Relaxed structures from a DFT study of H at the coincidence interface of Rh(111) with O-terminated α-quartz SiO2(0001)

They can include metastable forms and reference structures, such as a clean host or a free molecule. Learned potentials proposed many of the starting structures, and made any amorphous part.

A periodic cell (HO48Rh92Si20), relaxed in r2SCAN with the first 25 atoms held:
161
Lattice="9.4058 2.3273 0 -6.7184 6.982 0 1.2485 0.1723 25.9086" pbc="T T T"
Si 6.759 2.801 22.11
Si -1.368 5.138 22.058
Si 3.538 5.823 22.062
Si 2.086 1.313 22.208
O 3.373 4.377 22.746
O -1.417 3.805 22.944
O 6.399 4.162 22.872
O -1.533 6.417 23.088
O -4.511 6.906 23.083
O 6.554 1.607 23.213
O 1.36 2.375 23.244
O 3.611 6.901 23.314
Rh -2.983 6.443 24.559
Rh 3.714 4.147 24.734
Rh -0.254 1.803 24.829
Rh 5.121 1.808 24.815
Rh 1.062 4.144 24.845
Rh 6.403 4.155 24.824
Rh -0.327 6.392 24.82
Rh 5.032 6.444 24.834
Rh 1.053 8.769 24.837
Rh 3.719 8.832 24.817
Rh 2.431 1.874 24.937
Rh -1.655 4.065 24.865
Rh 2.333 6.461 24.858
Rh 2.508 0.873 1.046
Rh 3.824 3.203 1.036
Rh 6.521 3.212 1.039
Rh -0.219 5.52 1.03
Rh 5.141 5.528 1.048
Rh 1.154 7.867 1.048
Rh -0.192 0.855 1.106
Rh -1.562 3.203 1.105
Rh 1.156 3.208 1.114
Rh -2.922 5.526 1.053
Rh 2.478 5.522 1.114
Rh -1.547 7.839 1.119
Rh 3.843 7.859 1.062
Rh 7.858 2.402 3.245
Rh -4.24 4.748 3.241
Rh -0.203 2.409 3.268
Rh 2.486 2.409 3.26
Rh 5.178 2.405 3.275
Rh -1.559 4.728 3.279
Rh 1.136 4.745 3.272
Rh 3.828 4.732 3.254
Rh 6.516 4.728 3.268
Rh -5.576 7.061 3.26
Rh -2.881 7.061 3.288
Rh -0.207 7.056 3.256
Rh 2.482 7.059 3.293
Rh 1.142 1.638 5.465
Rh 3.823 1.633 5.474
Rh 6.513 1.639 5.462
Rh -2.9 3.958 5.459
Rh -0.205 3.966 5.459
Rh 2.483 3.962 5.465
Rh 5.168 3.962 5.455
Rh 7.861 3.96 5.46
Rh -4.238 6.29 5.468
Rh -1.546 6.286 5.466
Rh 1.148 6.296 5.467
Rh 3.825 6.291 5.469
Rh 2.486 8.62 5.47
Rh -0.191 5.525 7.641
Rh 5.169 5.524 7.638
Rh -0.207 0.867 7.659
Rh 2.474 0.869 7.663
Rh -1.537 3.185 7.66
Rh 1.13 3.199 7.672
Rh 3.814 3.201 7.65
Rh 6.522 3.188 7.67
Rh -2.888 5.507 7.658
Rh 2.476 5.512 7.699
Rh -1.544 7.843 7.664
Rh 1.149 7.848 7.661
Rh 3.815 7.841 7.688
Rh 5.146 2.429 9.786
Rh 6.492 4.716 9.844
Rh -5.572 7.056 9.84
Rh -2.899 7.055 9.801
Rh -0.2 7.068 9.813
Rh 5.168 7.066 9.819
Rh -0.208 2.397 9.868
Rh 2.457 2.4 9.908
Rh 7.843 2.402 9.899
Rh -1.526 4.697 9.851
Rh 1.163 4.739 9.902
Rh 3.788 4.739 9.856
Rh 2.484 7.068 9.958
Rh 3.829 1.593 11.917
Rh -2.864 3.972 11.941
Rh -1.564 6.254 11.902
Rh 1.148 1.564 12.039
Rh 6.448 1.698 12.019
Rh -0.18 3.994 12.036
Rh 5.147 3.974 11.95
Rh 7.817 4.029 12.03
Rh 3.875 6.335 12.04
Rh -4.194 6.285 12.061
Rh 1.092 6.369 12.078
Rh 2.518 8.639 12.078
Rh 2.463 4.003 12.232
H 1.127 8.149 12.94
O 5.434 5.996 13.637
O 0.471 0.31 13.732
O 5.005 1.4 13.722
O 3.921 3.721 13.734
O 1.128 4.055 13.818
O 7.893 4.361 14.001
O 0.347 6.56 14.185
O -3.717 6.21 14.274
Rh -1.686 6.513 14.35
Si 4.366 2.553 14.754
Si 8.925 3.435 14.809
Si -3.619 4.674 14.843
Si 1.152 5.324 14.857
O 2.618 5.867 15.273
O -2.008 4.706 15.351
O 3.226 1.838 15.637
O 0.599 1.902 15.715
O 5.542 3.092 15.698
O 8.103 2.457 15.832
O 4.993 6.511 16.147
O 0.431 4.882 16.243
Si 1.918 1.576 16.567
Si 3.504 6.069 16.609
Si 6.715 2.518 16.655
Si -1.078 4.659 16.739
O -0.413 8.016 17.141
O -4.869 7.054 17.171
O -1.262 3.212 17.364
O 3.498 4.691 17.439
O 2.995 7.259 17.57
O 1.971 2.571 17.825
O -1.51 5.804 17.798
O 6.761 3.451 17.969
Si 3.758 8.494 18.293
Si -0.951 7.203 18.434
Si 2.631 3.853 18.521
Si 7.328 4.832 18.563
O 9.304 2.327 19.043
O 6.145 5.809 19.005
O 1.433 4.72 19.145
O -2.158 7.974 19.189
O 4.814 7.988 19.401
O 0.259 6.989 19.482
O 3.617 3.398 19.702
O -1.09 2.261 19.815
Si 5.698 6.864 20.14
Si 4.372 2.132 20.344
Si 9.111 3.278 20.335
Si 1.047 5.813 20.266
O 5.833 2.599 20.81
O 1.176 1.285 20.881
O -2.456 5.254 20.863
O 2.363 6.315 21.043
O 4.897 6.023 21.236
O 0.086 5.181 21.376
O 3.57 1.609 21.644
O 8.282 2.639 21.56

A periodic cell (HO48Rh91Si20), relaxed in r2SCAN with the first 25 atoms held:
160
Lattice="9.4058 2.3273 0 -6.7184 6.982 0 1.2485 0.1723 25.9086" pbc="T T T"
Si 6.759 2.801 22.11
Si -1.368 5.138 22.058
Si 3.538 5.823 22.062
Si 2.086 1.313 22.208
O 3.373 4.377 22.746
O -1.417 3.805 22.944
O 6.399 4.162 22.872
O -1.533 6.417 23.088
O -4.511 6.906 23.083
O 6.554 1.607 23.213
O 1.36 2.375 23.244
O 3.611 6.901 23.314
Rh -2.983 6.443 24.559
Rh 3.714 4.147 24.734
Rh -0.254 1.803 24.829
Rh 5.121 1.808 24.815
Rh 1.062 4.144 24.845
Rh 6.403 4.155 24.824
Rh -0.327 6.392 24.82
Rh 5.032 6.444 24.834
Rh 1.053 8.769 24.837
Rh 3.719 8.832 24.817
Rh 2.431 1.874 24.937
Rh -1.655 4.065 24.865
Rh 2.333 6.461 24.858
Rh 2.502 0.863 1.044
Rh 3.82 3.197 1.036
Rh 6.515 3.206 1.039
Rh -0.222 5.514 1.031
Rh 5.138 5.524 1.046
Rh 1.148 7.86 1.047
Rh -0.198 0.848 1.105
Rh -1.567 3.196 1.105
Rh 1.151 3.201 1.111
Rh -2.927 5.518 1.053
Rh 2.472 5.514 1.115
Rh -1.552 7.831 1.117
Rh 3.838 7.85 1.065
Rh 7.849 2.389 3.243
Rh -4.251 4.732 3.244
Rh -0.213 2.396 3.267
Rh 2.475 2.395 3.256
Rh 5.166 2.392 3.269
Rh -1.57 4.714 3.276
Rh 1.125 4.731 3.272
Rh 3.815 4.718 3.255
Rh 6.505 4.714 3.267
Rh -5.586 7.047 3.259
Rh -2.893 7.047 3.286
Rh -0.217 7.043 3.257
Rh 2.47 7.043 3.294
Rh 5.152 3.942 5.449
Rh 1.129 1.615 5.462
Rh 3.811 1.612 5.466
Rh 6.497 1.619 5.455
Rh -2.913 3.938 5.458
Rh -0.221 3.947 5.456
Rh 2.459 3.937 5.465
Rh 7.847 3.94 5.461
Rh -4.252 6.269 5.469
Rh -1.562 6.264 5.464
Rh 1.132 6.282 5.474
Rh 3.817 6.264 5.475
Rh 2.472 8.597 5.462
Rh -0.225 0.843 7.647
Rh 3.806 3.171 7.643
Rh -0.214 5.494 7.645
Rh 5.156 5.494 7.641
Rh 2.45 0.841 7.67
Rh -1.552 3.152 7.662
Rh 1.115 3.172 7.669
Rh 6.507 3.164 7.658
Rh -2.905 5.478 7.661
Rh 2.457 5.475 7.686
Rh -1.567 7.819 7.659
Rh 1.132 7.816 7.662
Rh 3.8 7.814 7.678
Rh 5.137 2.407 9.789
Rh 3.76 4.703 9.836
Rh -5.613 7.022 9.841
Rh -2.927 7.023 9.804
Rh -0.236 7.035 9.806
Rh 5.147 7.029 9.831
Rh -0.25 2.348 9.897
Rh 2.431 2.372 9.895
Rh 7.815 2.394 9.877
Rh -1.552 4.647 9.859
Rh 1.125 4.703 9.925
Rh 6.498 4.678 9.868
Rh 2.442 7.034 9.913
Rh 3.796 1.58 11.91
Rh 6.433 1.692 11.942
Rh -2.896 3.908 11.925
Rh 5.119 3.962 11.922
Rh -1.595 6.224 11.905
Rh 1.128 1.523 11.999
Rh -0.217 3.933 12.039
Rh 3.798 6.303 11.987
Rh 2.414 8.591 11.981
Rh -4.228 6.234 12.073
Rh 1.048 6.394 12.059
Rh 2.437 3.976 12.207
O 9.596 2.762 13.57
O 5.017 1.449 13.685
O 3.892 3.754 13.751
O 1.109 4.135 13.8
O 5.726 5.894 13.765
O 0.36 6.666 14.136
H 7.075 4.779 14.215
O -1.362 2.426 14.266
O -3.757 6.212 14.257
Rh -1.688 6.577 14.341
Si 4.395 2.589 14.739
Si 8.935 3.536 14.832
Si 1.155 5.417 14.818
Si -3.577 4.709 14.882
O 2.628 5.95 15.236
O -2.003 4.849 15.453
O 0.748 1.857 15.649
O 5.604 3.157 15.638
O 3.35 1.826 15.704
O 8.115 2.54 15.82
O 0.461 4.981 16.223
O 4.992 6.55 16.159
Si 2.01 1.57 16.586
Si 3.495 6.116 16.591
Si 6.73 2.582 16.653
Si -1.021 4.737 16.782
O -4.804 7.063 17.215
O -0.392 8.088 17.158
O -1.18 3.273 17.388
O 3.481 4.73 17.411
O 2.987 7.304 17.559
O 1.981 2.602 17.816
O 6.772 3.536 17.946
O -1.439 5.854 17.869
Si 3.762 8.519 18.306
Si 2.625 3.897 18.507
Si -0.918 7.277 18.463
Si 7.363 4.898 18.563
O 9.301 2.378 19.017
O 6.175 5.877 18.984
O 1.425 4.776 19.115
O 4.566 1.051 19.184
O 4.774 7.997 19.442
O 0.289 7.071 19.518
O 3.604 3.447 19.699
O -1.09 2.293 19.834
Si 5.69 6.88 20.152
Si 4.36 2.18 20.347
Si 9.107 3.299 20.333
Si 1.045 5.848 20.264
O 5.823 2.634 20.811
O 1.173 1.288 20.882
O -2.478 5.275 20.887
O 2.361 6.322 21.053
O 4.894 6.001 21.221
O 0.071 5.187 21.344
O 8.277 2.638 21.544
O 3.563 1.631 21.636

A slab (HO48Rh92Si20, net moment 5.9 μB), relaxed in r2SCAN with the first 25 atoms held:
161
Lattice="9.4058 2.3273 0 -6.7184 6.982 0 0 0 39.36" pbc="T T F"
Si 6.759 2.801 15.211
Si -1.368 5.138 15.159
Si 3.538 5.823 15.162
Si 2.086 1.313 15.308
O 3.373 4.377 15.846
O -1.417 3.805 16.044
O 6.399 4.162 15.973
O -1.533 6.417 16.189
O -4.511 6.906 16.183
O 1.36 2.375 16.344
O -0.164 8.589 16.314
O 3.611 6.901 16.414
Rh -2.983 6.443 17.659
Rh 3.714 4.147 17.835
Rh -0.254 1.803 17.93
Rh 5.121 1.808 17.916
Rh 1.062 4.144 17.946
Rh 6.403 4.155 17.924
Rh -0.327 6.392 17.92
Rh 5.032 6.444 17.935
Rh -5.687 6.505 17.917
Rh 1.053 8.769 17.938
Rh 2.431 1.874 18.037
Rh -1.655 4.065 17.965
Rh 2.333 6.461 17.959
O -1.006 1.521 6.523
O 3.758 2.567 6.52
O -4.146 4.893 6.538
O 0.381 6.104 6.497
O 3.198 3.739 7.469
O -4.701 6.041 7.518
O -0.064 7.267 7.52
O -1.516 2.644 7.557
Si 0.859 6.034 8.041
Si -0.59 1.414 8.084
Si 4.126 2.559 8.097
Si -3.8 4.826 8.117
O 2.369 6.276 8.489
O 0.897 1.686 8.585
O 5.585 2.906 8.633
O -2.351 5.134 8.694
O 3.456 1.509 9.121
O 8.156 2.642 9.065
O 0.231 5.001 9.105
O 4.898 6.101 9.114
Si 1.97 1.363 9.741
Si 6.69 2.545 9.746
Si 3.395 5.958 9.69
Si -1.219 4.814 9.79
O 3.217 4.477 10.314
O -4.935 6.85 10.318
O -0.268 8.047 10.333
O -1.294 3.297 10.351
O 3.128 7.009 10.891
O 1.786 2.4 10.975
O 6.606 3.58 10.984
O -1.406 5.822 11.041
Si -5.676 6.041 11.51
Si -2.097 2.579 11.567
Si 2.479 3.736 11.559
Si -0.883 7.244 11.597
O -3.242 3.575 12.083
O 1.359 4.683 12.22
O 2.533 9.226 12.166
O -2.121 8.008 12.301
O 3.556 3.38 12.707
O -4.617 5.713 12.671
O 0.303 7.034 12.676
O -1.086 2.243 12.789
Si -3.703 4.544 13.283
Si -0.312 0.956 13.397
Si 4.353 2.174 13.425
Si 1.047 5.782 13.367
O 5.796 2.666 13.923
O 1.147 1.295 13.987
O -2.453 5.268 13.987
O 2.384 6.27 14.118
O 4.922 5.984 14.359
O 0.096 5.16 14.495
O 8.266 2.673 14.641
O 3.553 1.639 14.725
Rh 5.075 3.373 20.045
Rh 7.771 3.384 20.047
Rh 1.03 5.692 20.043
Rh 1.056 1.028 20.12
Rh 3.757 1.04 20.054
Rh -3.014 3.374 20.058
Rh -0.313 3.374 20.117
Rh 2.403 3.379 20.121
Rh -4.314 5.702 20.071
Rh -1.672 5.696 20.061
Rh 3.727 5.691 20.123
Rh -0.295 8.01 20.128
Rh 2.404 8.039 20.058
Rh -1.639 2.573 22.277
Rh 1.047 2.579 22.29
Rh 3.738 2.573 22.258
Rh 6.425 2.576 22.286
Rh 9.105 2.572 22.259
Rh -2.987 4.917 22.253
Rh -0.307 4.9 22.29
Rh 2.389 4.91 22.284
Rh 5.078 4.902 22.265
Rh -4.328 7.23 22.271
Rh -1.629 7.232 22.293
Rh 1.043 7.225 22.275
Rh 3.732 7.229 22.296
Rh -0.297 1.8 24.472
Rh 2.396 1.799 24.478
Rh 5.077 1.797 24.481
Rh -1.649 4.131 24.472
Rh 1.043 4.133 24.476
Rh 3.737 4.124 24.466
Rh 6.42 4.13 24.467
Rh -5.671 6.454 24.473
Rh -2.985 6.453 24.473
Rh -0.299 6.455 24.485
Rh 2.391 6.459 24.476
Rh 5.077 6.455 24.474
Rh 1.046 8.785 24.476
Rh 1.041 1.031 26.672
Rh 3.735 1.028 26.674
Rh -0.295 3.349 26.68
Rh -2.984 3.352 26.662
Rh 2.383 3.359 26.663
Rh 5.072 3.356 26.668
Rh 7.766 3.356 26.674
Rh -4.33 5.681 26.683
Rh -1.635 5.679 26.683
Rh 1.048 5.687 26.678
Rh 3.735 5.683 26.685
Rh -0.292 8.014 26.699
Rh 2.397 8.015 26.672
Rh 2.392 4.91 28.849
Rh 5.082 4.906 28.85
Rh -1.641 2.587 28.857
Rh 1.055 2.576 28.857
Rh 3.736 2.576 28.853
Rh 6.42 2.578 28.865
Rh 9.102 2.577 28.862
Rh -2.982 4.91 28.854
Rh -0.297 4.912 28.86
Rh -4.323 7.233 28.858
Rh -1.641 7.235 28.873
Rh 1.047 7.237 28.868
Rh 3.734 7.238 28.864
Rh -0.296 1.82 31.011
Rh 2.384 1.81 31.014
Rh 5.066 1.902 31.04
Rh -1.638 4.128 31.017
Rh 1.049 4.123 31.009
Rh 3.732 4.14 31.008
Rh 6.429 4.144 31.013
Rh -3.056 6.407 31.041
Rh -0.224 6.404 31.048
Rh 2.402 6.428 31.038
Rh 5.087 6.444 31.014
Rh -5.656 6.481 31.04
Rh 1.021 8.806 31.049
H 2.391 8.021 31.992
Rh -1.64 7.247 32.869

A slab (HO48Rh92Si20, net moment 5.8 μB), relaxed in r2SCAN with the first 25 atoms held:
161
Lattice="9.4058 2.3273 0 -6.7184 6.982 0 0 0 39.36" pbc="T T F"
Si 6.759 2.801 15.211
Si -1.368 5.138 15.159
Si 3.538 5.823 15.162
Si 2.086 1.313 15.308
O 3.373 4.377 15.846
O -1.417 3.805 16.044
O 6.399 4.162 15.973
O -1.533 6.417 16.189
O -4.511 6.906 16.183
O 1.36 2.375 16.344
O -0.164 8.589 16.314
O 3.611 6.901 16.414
Rh -2.983 6.443 17.659
Rh 3.714 4.147 17.835
Rh -0.254 1.803 17.93
Rh 5.121 1.808 17.916
Rh 1.062 4.144 17.946
Rh 6.403 4.155 17.924
Rh -0.327 6.392 17.92
Rh 5.032 6.444 17.935
Rh -5.687 6.505 17.917
Rh 1.053 8.769 17.938
Rh 2.431 1.874 18.037
Rh -1.655 4.065 17.965
Rh 2.333 6.461 17.959
O -1.005 1.521 6.523
O 3.759 2.567 6.52
O -4.149 4.898 6.538
O 0.378 6.106 6.497
O 3.198 3.739 7.468
O -4.704 6.043 7.521
O -0.066 7.268 7.52
O -1.516 2.644 7.556
Si 0.857 6.034 8.04
Si -0.59 1.414 8.084
Si 4.126 2.559 8.096
Si -3.803 4.827 8.117
O 2.367 6.276 8.488
O 0.897 1.686 8.585
O 5.585 2.907 8.633
O -2.352 5.135 8.694
O 3.456 1.51 9.121
O 8.156 2.643 9.064
O 0.229 5.001 9.104
O 4.897 6.101 9.113
Si 1.97 1.363 9.741
Si 6.691 2.545 9.746
Si 3.393 5.959 9.689
Si -1.22 4.814 9.79
O 3.216 4.477 10.313
O -4.934 6.851 10.318
O -0.268 8.048 10.333
O -1.295 3.298 10.351
O 3.127 7.01 10.89
O 1.786 2.4 10.975
O 6.606 3.579 10.984
O -1.406 5.822 11.04
Si -5.676 6.041 11.51
Si -2.097 2.579 11.567
Si 2.479 3.736 11.559
Si -0.883 7.244 11.597
O -3.242 3.575 12.083
O 1.359 4.683 12.221
O 2.533 9.225 12.166
O -2.121 8.007 12.301
O 3.556 3.38 12.707
O -4.617 5.712 12.671
O 0.303 7.034 12.675
O -1.086 2.243 12.789
Si -3.703 4.544 13.283
Si -0.312 0.956 13.397
Si 4.353 2.174 13.424
Si 1.047 5.782 13.367
O 5.796 2.666 13.923
O 1.147 1.295 13.987
O -2.453 5.268 13.987
O 2.384 6.27 14.118
O 4.922 5.984 14.36
O 0.096 5.16 14.495
O 8.267 2.674 14.641
O 3.553 1.639 14.725
Rh 5.074 3.373 20.044
Rh 7.77 3.383 20.048
Rh 1.03 5.692 20.044
Rh 1.056 1.028 20.119
Rh 3.757 1.04 20.054
Rh -3.013 3.373 20.058
Rh -0.312 3.373 20.116
Rh 2.404 3.379 20.122
Rh -4.313 5.701 20.071
Rh -1.671 5.696 20.061
Rh 3.727 5.69 20.123
Rh -0.295 8.009 20.129
Rh 2.404 8.039 20.058
Rh -1.639 2.573 22.277
Rh 1.048 2.579 22.289
Rh 3.738 2.573 22.259
Rh 6.426 2.577 22.285
Rh 9.105 2.571 22.257
Rh -2.987 4.916 22.253
Rh -0.307 4.9 22.291
Rh 2.388 4.909 22.282
Rh 5.078 4.902 22.267
Rh -4.326 7.228 22.269
Rh -1.628 7.231 22.294
Rh 1.043 7.225 22.276
Rh 3.733 7.227 22.296
Rh -0.296 1.801 24.47
Rh 2.398 1.798 24.476
Rh 5.077 1.8 24.48
Rh -1.65 4.129 24.472
Rh 1.044 4.13 24.477
Rh 3.737 4.123 24.466
Rh 6.418 4.129 24.469
Rh -5.669 6.455 24.47
Rh -2.983 6.456 24.473
Rh -0.298 6.454 24.49
Rh 2.394 6.457 24.474
Rh 5.078 6.454 24.475
Rh 1.046 8.784 24.476
Rh 1.042 1.032 26.667
Rh 3.732 1.025 26.676
Rh -2.983 3.351 26.668
Rh -0.294 3.35 26.679
Rh 2.385 3.362 26.667
Rh 5.075 3.353 26.679
Rh 7.767 3.357 26.671
Rh -4.329 5.679 26.679
Rh -1.635 5.679 26.683
Rh 1.048 5.687 26.675
Rh 3.736 5.681 26.687
Rh -0.292 8.014 26.696
Rh 2.396 8.016 26.666
Rh 9.103 2.579 28.85
Rh 2.394 4.905 28.849
Rh -1.643 2.588 28.859
Rh 1.057 2.575 28.856
Rh 3.737 2.575 28.857
Rh 6.418 2.582 28.867
Rh -2.982 4.907 28.854
Rh -0.298 4.909 28.863
Rh 5.08 4.905 28.862
Rh -4.321 7.232 28.854
Rh -1.641 7.235 28.872
Rh 1.048 7.233 28.86
Rh 3.737 7.234 28.853
Rh -0.295 1.803 31.006
Rh 2.382 1.802 31.014
Rh 5.076 1.869 31.035
Rh -1.628 4.137 31.014
Rh 1.052 4.119 31.011
Rh 3.706 4.117 31.049
Rh -3.066 6.41 31.04
Rh -0.209 6.415 31.046
Rh -5.685 6.459 31.008
Rh 2.39 6.463 31.006
Rh 5.068 6.476 31.047
Rh 1.053 8.793 31.017
Rh 6.455 4.124 31.053
H 5.066 4.906 31.99
Rh -1.643 7.213 32.873

A slab (HO48Rh92Si20, net moment 5.4 μB), relaxed in r2SCAN with the first 25 atoms held:
161
Lattice="9.4058 2.3273 0 -6.7184 6.982 0 0 0 39.36" pbc="T T F"
Si 6.759 2.801 15.211
Si -1.368 5.138 15.159
Si 3.538 5.823 15.162
Si 2.086 1.313 15.308
O 3.373 4.377 15.846
O -1.417 3.805 16.044
O 6.399 4.162 15.973
O -1.533 6.417 16.189
O -4.511 6.906 16.183
O 1.36 2.375 16.344
O -0.164 8.589 16.314
O 3.611 6.901 16.414
Rh -2.983 6.443 17.659
Rh 3.714 4.147 17.835
Rh -0.254 1.803 17.93
Rh 5.121 1.808 17.916
Rh 1.062 4.144 17.946
Rh 6.403 4.155 17.924
Rh -0.327 6.392 17.92
Rh 5.032 6.444 17.935
Rh -5.687 6.505 17.917
Rh 1.053 8.769 17.938
Rh 2.431 1.874 18.037
Rh -1.655 4.065 17.965
Rh 2.333 6.461 17.959
O -1.006 1.521 6.521
O 3.76 2.567 6.518
O -4.147 4.894 6.536
O 0.379 6.106 6.496
O 3.199 3.739 7.466
O -4.702 6.041 7.517
O -0.065 7.268 7.518
O -1.516 2.644 7.555
Si 0.859 6.034 8.039
Si -0.59 1.414 8.082
Si 4.127 2.559 8.094
Si -3.801 4.826 8.115
O 2.368 6.275 8.486
O 0.897 1.686 8.583
O 5.585 2.906 8.631
O -2.351 5.135 8.693
O 3.457 1.509 9.118
O 8.157 2.643 9.063
O 0.23 5.002 9.103
O 4.898 6.1 9.111
Si 1.971 1.364 9.739
Si 6.691 2.545 9.744
Si 3.394 5.959 9.687
Si -1.219 4.814 9.789
O -1.295 3.298 10.35
O 3.217 4.478 10.312
O -4.934 6.851 10.317
O -0.268 8.048 10.332
O 3.128 7.01 10.888
O 1.787 2.4 10.972
O 6.607 3.58 10.982
O -1.406 5.823 11.039
Si -5.676 6.041 11.508
Si -2.097 2.579 11.566
Si 2.48 3.736 11.557
Si -0.882 7.244 11.596
O -3.241 3.575 12.083
O 1.36 4.683 12.22
O 2.534 9.225 12.165
O -2.12 8.007 12.3
O 3.557 3.38 12.705
O -4.616 5.712 12.669
O 0.304 7.033 12.674
O -1.085 2.243 12.788
Si -3.703 4.544 13.283
Si -0.312 0.955 13.397
Si 4.354 2.174 13.424
Si 1.047 5.782 13.367
O 5.796 2.666 13.923
O 1.147 1.294 13.987
O -2.453 5.268 13.987
O 2.384 6.27 14.118
O 4.922 5.984 14.359
O 0.096 5.16 14.494
O 8.266 2.673 14.64
O 3.553 1.639 14.725
Rh 5.074 3.373 20.045
Rh 7.77 3.383 20.047
Rh 1.03 5.691 20.043
Rh 1.056 1.028 20.119
Rh 3.757 1.04 20.055
Rh -3.014 3.374 20.058
Rh -0.313 3.374 20.117
Rh 2.403 3.379 20.122
Rh -4.314 5.702 20.071
Rh -1.672 5.696 20.061
Rh 3.727 5.69 20.123
Rh -0.295 8.009 20.128
Rh 2.403 8.039 20.059
Rh -1.639 2.573 22.276
Rh 1.048 2.578 22.291
Rh 3.738 2.573 22.259
Rh 6.425 2.576 22.285
Rh 9.105 2.571 22.258
Rh -2.987 4.916 22.253
Rh -0.307 4.9 22.291
Rh 2.388 4.91 22.282
Rh 5.078 4.902 22.265
Rh -4.327 7.228 22.269
Rh -1.629 7.231 22.295
Rh 1.042 7.225 22.275
Rh 3.732 7.228 22.298
Rh -0.297 1.802 24.471
Rh 2.398 1.799 24.477
Rh 5.078 1.798 24.481
Rh -1.648 4.131 24.473
Rh 1.044 4.132 24.478
Rh 3.735 4.122 24.466
Rh 6.418 4.129 24.465
Rh -5.671 6.455 24.473
Rh -2.984 6.453 24.474
Rh -0.298 6.454 24.486
Rh 2.391 6.457 24.477
Rh 5.077 6.453 24.474
Rh 1.045 8.783 24.476
Rh 1.042 1.029 26.665
Rh 3.73 1.028 26.674
Rh -2.982 3.349 26.66
Rh -0.294 3.35 26.684
Rh 2.384 3.363 26.672
Rh 5.075 3.354 26.673
Rh 7.768 3.356 26.669
Rh -4.326 5.68 26.676
Rh -1.634 5.678 26.687
Rh 1.047 5.686 26.68
Rh 3.735 5.681 26.685
Rh -0.292 8.013 26.699
Rh 2.396 8.013 26.672
Rh 9.104 2.578 28.85
Rh 5.08 4.904 28.849
Rh -1.641 2.588 28.854
Rh 1.058 2.577 28.86
Rh 3.737 2.574 28.855
Rh 6.419 2.578 28.863
Rh -2.982 4.908 28.855
Rh -0.295 4.912 28.875
Rh 2.39 4.908 28.86
Rh -4.322 7.232 28.854
Rh -1.639 7.231 28.871
Rh 1.043 7.231 28.872
Rh 3.732 7.234 28.855
Rh -0.297 1.804 31.006
Rh 2.39 1.8 31.018
Rh 5.078 1.898 31.039
Rh -1.654 4.115 31.019
Rh 1.051 4.094 31.039
Rh 3.738 4.136 31.014
Rh 6.428 4.139 31.011
Rh -3.065 6.403 31.035
Rh 5.071 6.448 31.009
Rh -5.687 6.464 31.008
Rh 2.42 6.477 31.038
Rh 1.053 8.809 31.018
Rh -0.272 6.446 31.072
H 1.077 5.663 32.019
Rh -1.761 7.298 32.901
